Relaxed structures from a DFT study of interstitial Mo in Al8Mo3 (C2/m)

They can include metastable forms and reference structures, such as a clean host or a free molecule. Learned potentials proposed many of the starting structures, and made any amorphous part.

A periodic cell (Al72Mo28), relaxed in r2SCAN:
100
Lattice="0 10.8969 0 7.2788 0 9.8477 6.4837 -5.4485 -9.8477" pbc="T T T"
Mo 6.479 -1.816 -9.839
Mo 6.485 1.798 -9.828
Al 5.788 -3.625 -8.068
Al 5.655 -0.037 -8.12
Al 5.907 3.63 -7.999
Al 7.659 -1.772 -7.155
Al 7.443 1.551 -7.09
Al 7.718 5.464 -7.06
Mo 4.922 -1.82 -6.477
Mo 4.91 1.788 -6.479
Mo 4.991 5.461 -6.467
Al 6.672 -3.47 -5.365
Al 6.857 3.596 -5.364
Al 6.767 -0.103 -5.265
Al 8.821 1.7 -4.552
Al 8.814 -1.831 -4.484
Al 4.209 -0.008 -4.494
Al 4.267 3.656 -4.515
Al 4.186 7.292 -4.473
Al 8.52 6.046 -4.392
Mo 6.13 1.819 -3.375
Mo 10.67 -3.587 -3.317
Mo 6.062 -1.772 -3.306
Mo 10.693 -0.009 -3.321
Mo 6.084 5.522 -3.349
Mo 10.808 3.549 -3.177
Al 8.06 3.675 -2.862
Al 3.416 1.845 -2.765
Al 3.375 -1.792 -2.685
Al 7.991 -0.006 -2.701
Al 3.417 5.448 -2.714
Al 7.927 -3.483 -2.48
Al 5.321 3.62 -1.81
Al 9.897 -1.782 -1.709
Al 5.269 0.039 -1.745
Al 9.867 1.781 -1.704
Al 9.916 5.463 -1.739
Al 5.262 7.294 -1.748
Al 11.851 -3.607 -0.861
Al 2.682 0.084 -0.92
Al 7.268 1.84 -0.895
Al 2.685 3.616 -0.889
Al 7.281 5.411 -0.922
Al 2.677 7.257 -0.879
Al 7.211 -1.71 -0.806
Al 11.845 -0.003 -0.848
Al 11.87 3.634 -0.81
Mo 4.622 5.391 -0.082
Mo 13.745 -5.404 -0.015
Mo 9.163 -3.608 0.02
Mo 4.572 -1.8 0.007
Mo 9.158 0.006 0.042
Mo 4.595 1.832 0.02
Mo 9.194 3.649 0.018
Al 1.826 9.183 0.66
Al 6.54 3.677 0.847
Al 11.057 -1.832 0.91
Al 6.456 0.028 0.94
Al 1.919 1.819 0.914
Al 11.084 1.835 0.918
Al 1.93 5.459 0.865
Al 11.116 5.465 0.916
Al 6.577 7.26 0.861
Al 3.878 3.656 1.73
Al 4.194 7.043 1.701
Al 8.443 -1.796 1.81
Al 8.478 1.845 1.774
Al 8.505 5.467 1.785
Al 3.817 -0.05 1.872
Al 5.797 1.94 2.611
Al 10.32 0.001 2.741
Al 10.38 3.661 2.732
Al 5.824 5.378 2.79
Al 10.344 7.271 2.767
Mo 2.805 8.588 2.816
Al 5.697 9.109 2.799
Mo 3.07 5.404 3.35
Mo 7.658 0.058 3.377
Mo 3.091 1.902 3.376
Mo 7.696 3.667 3.358
Mo 7.624 7.277 3.373
Al 9.483 -1.804 4.53
Al 5.236 0.422 4.514
Al 9.555 1.845 4.503
Al 4.925 3.62 4.539
Al 9.517 5.453 4.528
Al 4.901 7.199 4.543
Mo 3.396 9.714 4.551
Al 7.061 1.946 5.388
Al 6.95 5.443 5.361
Al 6.899 9.072 5.373
Mo 8.793 0.028 6.494
Mo 8.808 3.65 6.501
Mo 8.801 7.262 6.498
Al 6.101 0.043 7.175
Al 6.089 3.661 7.16
Al 6.132 7.212 7.179
Al 7.92 9.094 8.036
Al 7.99 1.844 8.09
Al 8.004 5.45 8.105
